Relaxed structures: Pm-3m SrTiO3(110) on F-43m BAs(110)

3 cells of SrTiO3(110) on 4 of BAs(110), with [1-11] along [1-10]; the film is strained by +0.0% and +0.0% in the plane and +0.1% along its normal. The learned potential PET-MAD placed the film on the substrate, for up to three pairs of terminations. DFT then relaxed up to 6 Å on each side of the interface, with the rest of the substrate held and the rest of the film rigid, and the same atoms of each slab alone.

The strained slab of Pm-3m SrTiO3(110) alone (63 O, 21 Sr and 21 Ti atoms), relaxed in r2SCAN+rVV10:
105
Lattice="6.7606 0 0 0 9.5609 0 0 0 32" pbc="T T F"
O 5.14 2.833 6.677
O 0.632 6.021 6.677
O 2.887 9.208 6.677
O 2.533 2.286 7.602
O 4.787 5.473 7.603
O 0.281 8.66 7.604
Ti 1.744 0.455 7.714
Sr 4.966 0.566 7.722
Ti 3.997 3.642 7.714
Sr 0.459 3.753 7.721
Ti 6.25 6.829 7.715
Sr 2.713 6.94 7.721
O 0.246 1.514 8.943
O 2.499 4.7 8.943
O 4.753 7.887 8.942
O 4.758 3.103 9.268
O 0.25 6.29 9.269
O 2.506 9.479 9.268
O 4.903 0.611 10.463
Sr 2.694 2.174 10.512
Ti 6.104 2.154 10.454
O 0.394 3.798 10.463
Ti 1.597 5.341 10.454
Sr 4.947 5.36 10.511
O 2.647 6.986 10.462
Sr 0.441 8.547 10.511
Ti 3.85 8.528 10.454
O 0.455 1.366 11.788
O 2.708 4.553 11.788
O 4.962 7.739 11.787
O 4.958 2.961 11.908
O 0.451 6.148 11.908
O 2.705 9.335 11.908
Ti 1.568 0.578 13.228
Sr 4.948 0.578 13.228
O 2.695 2.172 13.228
Sr 0.441 3.765 13.228
Ti 3.821 3.765 13.228
O 4.948 5.359 13.228
Sr 2.695 6.952 13.228
Ti 6.075 6.952 13.228
O 0.441 8.546 13.228
O 0.441 1.375 14.609
O 4.948 2.969 14.609
O 2.695 4.562 14.609
O 0.441 6.155 14.609
O 4.948 7.749 14.609
O 2.695 9.342 14.609
O 4.948 0.578 15.99
Sr 2.695 2.172 15.99
Ti 6.075 2.172 15.99
O 0.441 3.765 15.99
Ti 1.568 5.359 15.99
Sr 4.948 5.359 15.99
O 2.695 6.952 15.99
Sr 0.441 8.546 15.99
Ti 3.821 8.546 15.99
O 0.441 1.375 17.371
O 4.948 2.969 17.371
O 2.695 4.562 17.371
O 0.441 6.155 17.371
O 4.948 7.749 17.371
O 2.695 9.342 17.371
Ti 1.568 0.578 18.752
Sr 4.948 0.578 18.752
O 2.695 2.172 18.752
Sr 0.441 3.765 18.752
Ti 3.821 3.765 18.752
O 4.948 5.359 18.752
Sr 2.695 6.952 18.752
Ti 6.075 6.952 18.752
O 0.441 8.546 18.752
O 0.441 1.375 20.132
O 4.948 2.969 20.132
O 2.695 4.562 20.132
O 0.441 6.155 20.132
O 4.948 7.749 20.132
O 2.695 9.342 20.132
O 4.936 0.588 21.514
Ti 6.128 2.139 21.523
Sr 2.722 2.157 21.479
O 0.429 3.775 21.514
Ti 1.621 5.326 21.523
Sr 4.975 5.344 21.479
O 2.682 6.962 21.514
Sr 0.468 8.531 21.479
Ti 3.875 8.513 21.523
O 4.808 3.07 22.75
O 0.301 6.257 22.75
O 2.554 9.444 22.75
O 0.296 1.477 23.01
O 2.55 4.664 23.01
O 4.803 7.851 23.01
Sr 5.013 0.536 24.25
Sr 0.506 3.723 24.25
Sr 2.76 6.91 24.25
Ti 1.795 0.425 24.299
Ti 4.049 3.612 24.299
Ti 6.302 6.799 24.299
O 2.567 2.264 24.418
O 4.82 5.451 24.418
O 0.313 8.638 24.418
O 5.19 2.798 25.332
O 0.683 5.985 25.332
O 2.936 9.172 25.332
